Relaxed crystal structures

AgSnF6 (P-1), relaxed in r2SCAN+rVV10:
{"group": "P-1", "cell": {"a": 5.069, "b": 5.022, "c": 5.595, "alpha": 113.79, "beta": 88.56, "gamma": 119.28}, "sites": [["Sn", "1a", 0, 0, 0], ["Ag", "1f", 0.5, 0, 0.5], ["F", "2i", 0.3836, 0.1454, 0.2334], ["F", "2i", 0.0499, 0.4394, 0.2231], ["F", "2i", 0.7456, 0.8184, 0.2371]]}

LiCuF6 (R-3), relaxed in r2SCAN+rVV10:
{"group": "R-3", "cell": {"a": 4.731, "c": 12.973}, "sites": [["Cu", "3a", 0, 0, 0], ["Li", "3b", 0, 0, 0.5], ["F", "18f", 0.3033, 0.0002, 0.0788]]}

AgAlF6 (R-3), relaxed in r2SCAN:
{"group": "R-3", "cell": {"a": 4.918, "c": 13.436}, "sites": [["Al", "3a", 0, 0, 0], ["Ag", "3b", 0, 0, 0.5], ["F", "18f", 0.2967, 0.9914, 0.0772]]}

CuAlF6 (R-3), relaxed in r2SCAN:
{"group": "R-3", "cell": {"a": 4.799, "c": 12.782}, "sites": [["Al", "3a", 0, 0, 0], ["Cu", "3b", 0, 0, 0.5], ["F", "18f", 0.2873, 0.9617, 0.0813]]}

LiPdF6 (R-3), relaxed in r2SCAN+rVV10:
{"group": "R-3", "cell": {"a": 4.825, "c": 13.262}, "sites": [["Pd", "3a", 0, 0, 0], ["Li", "3b", 0, 0, 0.5], ["F", "18f", 0.315, 0.994, 0.0816]]}

CuAlF6 (P21/c), relaxed in r2SCAN+rVV10:
{"group": "P2_1/c", "cell": {"a": 6.951, "b": 4.768, "c": 5.067, "beta": 94.88}, "sites": [["Al", "2a", 0, 0, 0], ["Cu", "2b", 0.5, 0, 0], ["F", "4e", 0.0576, 0.794, 0.2966], ["F", "4e", 0.7546, 0.872, -0.01], ["F", "4e", 0.4304, 0.6748, 0.1759]]}

CuAlF6 (C2/m), relaxed in r2SCAN+rVV10:
{"group": "C2/m", "cell": {"a": 5.093, "b": 5.063, "c": 6.925, "beta": 102.98}, "sites": [["Al", "2a", 0, 0, 0], ["Cu", "2c", 0, 0, 0.5], ["F", "4e", 0.25, 0.25, 0], ["F", "4i", 0.0999, 0, 0.2688], ["F", "4i", 0.3356, 0, 0.6203]]}
